Relaxed surfaces of CoPd3S (R-3c)

Miller indices refer to the conventional cell with roughly a = 7.3 Å, c = 8.6 Å. A slab's termination, or an adsorbate's site, needn't be the most stable one. Unless it was free, the lattice is the bulk crystal's, which may come from another functional.

A (10-11) slab (12 Co, 36 Pd and 12 S atoms, net moment 20.7 μB), relaxed in PBEsol with the first 28 atoms held:
60
Lattice="7.1031 0 0 0 7.356 0 0 0 29.5991" pbc="T T F"
Co 1.197 0 11.503
Pd 4.748 1.071 11.503
Co 4.748 3.678 11.503
Pd 1.197 4.749 11.503
Pd 2.418 2.375 12.246
Pd 5.969 6.053 12.246
S 2.908 0 12.779
S 6.459 3.678 12.779
Pd 6.95 1.303 13.312
Pd 3.398 4.981 13.312
Co 4.619 0 14.056
Pd 4.619 2.607 14.056
Co 1.068 3.678 14.056
Pd 1.068 6.285 14.056
Pd 2.289 1.303 14.8
Pd 5.84 4.981 14.8
S 6.331 0 15.333
S 2.779 3.678 15.333
Pd 6.821 2.375 15.866
Pd 3.27 6.053 15.866
Co 0.939 0 16.609
Pd 4.491 1.071 16.609
Co 4.491 3.678 16.609
Pd 0.939 4.749 16.609
Pd 2.16 2.375 17.353
Pd 5.712 6.053 17.353
S 2.651 0 17.886
S 6.202 3.678 17.886
Pd 2.684 2.246 7.315
S 3.118 7.332 7.722
S 6.691 3.549 7.752
Pd 3.615 4.986 8.22
Pd 0.145 1.343 8.293
Pd 1.375 6.299 8.914
Co 4.841 0.029 8.987
Pd 4.885 2.617 8.952
Co 1.338 3.673 8.95
Pd 6.125 4.987 9.595
Pd 2.567 1.293 9.778
S 6.66 7.229 10.09
S 3.085 3.687 10.175
Pd 7.065 2.401 10.805
Pd 3.538 6.046 10.781
Pd 6.703 1.266 18.414
Pd 3.14 4.962 18.412
Pd 4.352 2.564 19.06
Pd 0.836 6.275 19.101
Co 4.432 0.015 19.198
Co 0.894 3.679 19.174
Pd 5.528 4.959 19.744
Pd 1.868 1.288 20
Co 2.768 3.665 20.656
Co 6.176 7.28 20.681
Pd 6.482 2.427 20.912
Pd 2.969 6.179 20.959
Pd 0.536 4.91 21.433
Pd 4.085 1.399 21.525
S 1.4 2.709 21.897
Pd 4.758 4.255 22.1
S 4.869 6.575 22.193

A (10-11) slab (6 Co, 18 Pd and 6 S atoms, net moment 9.6 μB), relaxed in PBEsol with the first 12 atoms held:
30
Lattice="5.1129 0 0 -0.1788 5.1097 0 0 0 29.0661" pbc="T T F"
Pd 0.15 3.574 11.713
S 2.199 2.277 12.246
Pd 4.248 0.98 12.779
Pd 1.691 0.209 13.523
Co 3.388 3.508 13.523
Pd 0.831 2.737 14.267
S 4.576 4.739 14.8
Pd 3.388 1.632 15.333
Co 0.831 0.861 16.076
Pd 2.528 4.16 16.076
Pd -0.029 3.389 16.82
S 2.02 2.092 17.353
S 2.449 2.371 7.238
Pd 4.407 1.214 7.826
Pd 1.888 0.441 8.438
Co 3.523 3.703 8.501
Pd 1.021 2.975 9.092
S 4.88 4.892 9.595
Pd 3.52 1.856 10.308
Co 0.97 1.063 10.957
Pd 2.697 4.378 10.993
Pd 4.094 0.77 17.869
Pd 1.358 5.082 18.554
Co 3.251 3.288 18.678
Pd 0.668 2.503 19.282
S 4.062 4.398 20.306
Pd 3.042 1.306 20.422
Co 0.571 0.618 20.913
Pd 2.073 3.839 21.162
Pd 4.78 2.891 21.802

A (10-10) slab (10 Co, 30 Pd and 10 S atoms, net moment 16.7 μB), relaxed in PBEsol:
50
Lattice="7.356 0 0 0 8.5404 0 0 0 23.0422" pbc="T T F"
S 0.154 1.021 6.977
S 7.202 5.291 6.977
Pd 2.343 1.971 7.147
Pd 5.013 6.241 7.147
Pd 5.179 0.627 7.418
Co 7.253 3.139 7.368
Pd 2.177 4.897 7.418
Co 0.103 7.409 7.368
Pd 4.631 3.426 7.487
Pd 2.725 7.696 7.487
Pd 1.108 0.618 9.17
Pd 6.248 4.888 9.17
Co 3.575 1.861 9.365
S 3.55 4.03 9.417
Co 3.781 6.131 9.365
S 3.806 8.301 9.417
Pd 6.206 2.07 9.493
Pd 1.15 6.34 9.493
Pd 1.289 3.419 9.559
Pd 6.067 7.689 9.559
Pd 4.929 3.613 11.305
Pd 2.427 7.884 11.305
Co 0.04 0.712 11.521
Pd 4.813 0.712 11.521
S 0 2.847 11.521
Pd 2.543 4.982 11.521
Co 7.316 4.982 11.521
S 0 7.117 11.521
Pd 2.427 2.08 11.737
Pd 4.929 6.35 11.737
Pd 6.067 2.274 13.483
Pd 1.15 3.623 13.549
Pd 1.289 6.545 13.483
Pd 6.206 7.894 13.549
S 3.806 1.663 13.625
S 3.55 5.933 13.625
Co 3.781 3.833 13.677
Co 3.575 8.103 13.677
Pd 1.108 0.806 13.873
Pd 6.248 5.076 13.873
Pd 5.179 0.796 15.624
Pd 2.725 2.268 15.555
Pd 2.177 5.067 15.624
Pd 4.631 6.538 15.555
Co 0.103 2.555 15.674
Co 7.253 6.825 15.674
Pd 5.013 3.723 15.895
Pd 2.343 7.993 15.895
S 0.154 0.402 16.065
S 7.202 4.672 16.065

A (02-21) slab (8 Co, 24 Pd and 8 S atoms, net moment 13.6 μB), relaxed in PBEsol with the first 15 atoms held:
40
Lattice="7.1031 0 0 -3.2941 6.2931 0 0 0 25.5947" pbc="T T F"
Pd 1.84 4.709 10.747
S 6.974 0.078 10.871
Pd 1.711 1.74 10.994
Pd 4.042 3.105 11.617
Co -1.711 5.335 11.617
Pd 3.913 0.407 12.24
S 0 4.299 12.363
Pd -0.619 1.898 12.486
Co 1.711 3.263 13.109
Pd 3.061 5.494 13.109
Pd 1.583 0.566 13.732
S 3.423 2.228 13.855
Pd -1.84 3.889 13.978
Co 5.134 1.192 14.601
Pd 0.49 5.255 14.601
S 0.517 2.58 6.96
Pd 2.931 1.037 7.364
Pd 5.397 2.309 7.789
Co -0.193 4.442 7.811
Pd 1.901 5.796 8.137
Pd 0.466 0.887 8.644
Co 1.808 3.238 8.56
Pd 4.251 4.496 9.162
S 3.552 2.218 9.262
Pd -0.378 6.044 9.668
Co 5.229 1.108 10.121
Pd -0.483 3.331 10.128
Pd 0.338 2.549 15.138
S 6.905 0.106 15.376
Pd 2.878 4.089 15.397
Pd 2.827 1.508 16.065
Co -1.73 5.337 16.21
Pd 5.242 2.686 16.72
Pd 1.718 6.217 16.843
Co 0.627 3.942 17.286
Pd 0.314 1.062 17.5
Pd 3.454 4.405 17.986
S 2.052 2.533 18.111
S -1.278 4.388 18.144
Pd 2.787 0.188 18.355

A (12-32) slab (10 Co, 30 Pd and 10 S atoms, net moment 16.9 μB), relaxed in PBEsol:
50
Lattice="7.1031 0 0 -0.2574 8.9547 0 0 0 24.7669" pbc="T T F"
S 4.107 2.362 7.34
S 4.196 6.594 7.53
Pd 4.342 8.902 7.528
Co 2.459 1.17 8.021
Pd 5.11 4.486 7.963
Pd 0.364 2.811 8.095
Pd 2.115 7.397 8.268
Pd 0.005 0.201 8.407
Co 5.198 2.038 9.147
Pd 2.828 3.568 9.121
Pd 0.447 5.17 9.333
Co 5.271 6.929 9.331
S 0.241 7.371 9.636
Pd 3.556 8.825 10.086
Pd 1.579 1.422 10.219
S 6.759 2.898 10.364
Pd 2.777 5.994 10.568
Pd 5.103 4.599 10.691
Pd 6.317 0.577 11.18
Co 1.428 3.705 11.389
Co 1.274 8.083 11.351
Pd 3.875 2.23 11.47
Pd 4.856 7.216 11.875
Pd 0.091 5.801 12.063
S 3.165 4.368 12.383
S 3.037 8.845 12.383
Pd 6.24 2.935 12.704
Pd 1.475 1.52 12.892
Pd 2.456 6.506 13.297
Co 5.056 0.653 13.416
Co 4.903 5.031 13.378
Pd 0.014 8.159 13.587
Pd 1.228 4.137 14.076
Pd 3.554 2.742 14.199
S 6.675 5.838 14.403
Pd 4.752 7.314 14.548
Pd 2.517 8.866 14.681
S 6.089 1.364 15.131
Co 1.06 1.806 15.436
Pd 5.884 3.566 15.434
Pd 3.502 5.167 15.646
Co 1.133 6.698 15.62
Pd 6.325 8.535 16.359
Pd 4.216 1.338 16.499
Pd 5.967 5.925 16.672
Co 3.872 7.566 16.745
Pd 1.221 4.249 16.804
S 2.135 2.141 17.237
Pd 1.731 8.788 17.239
S 2.223 6.373 17.427
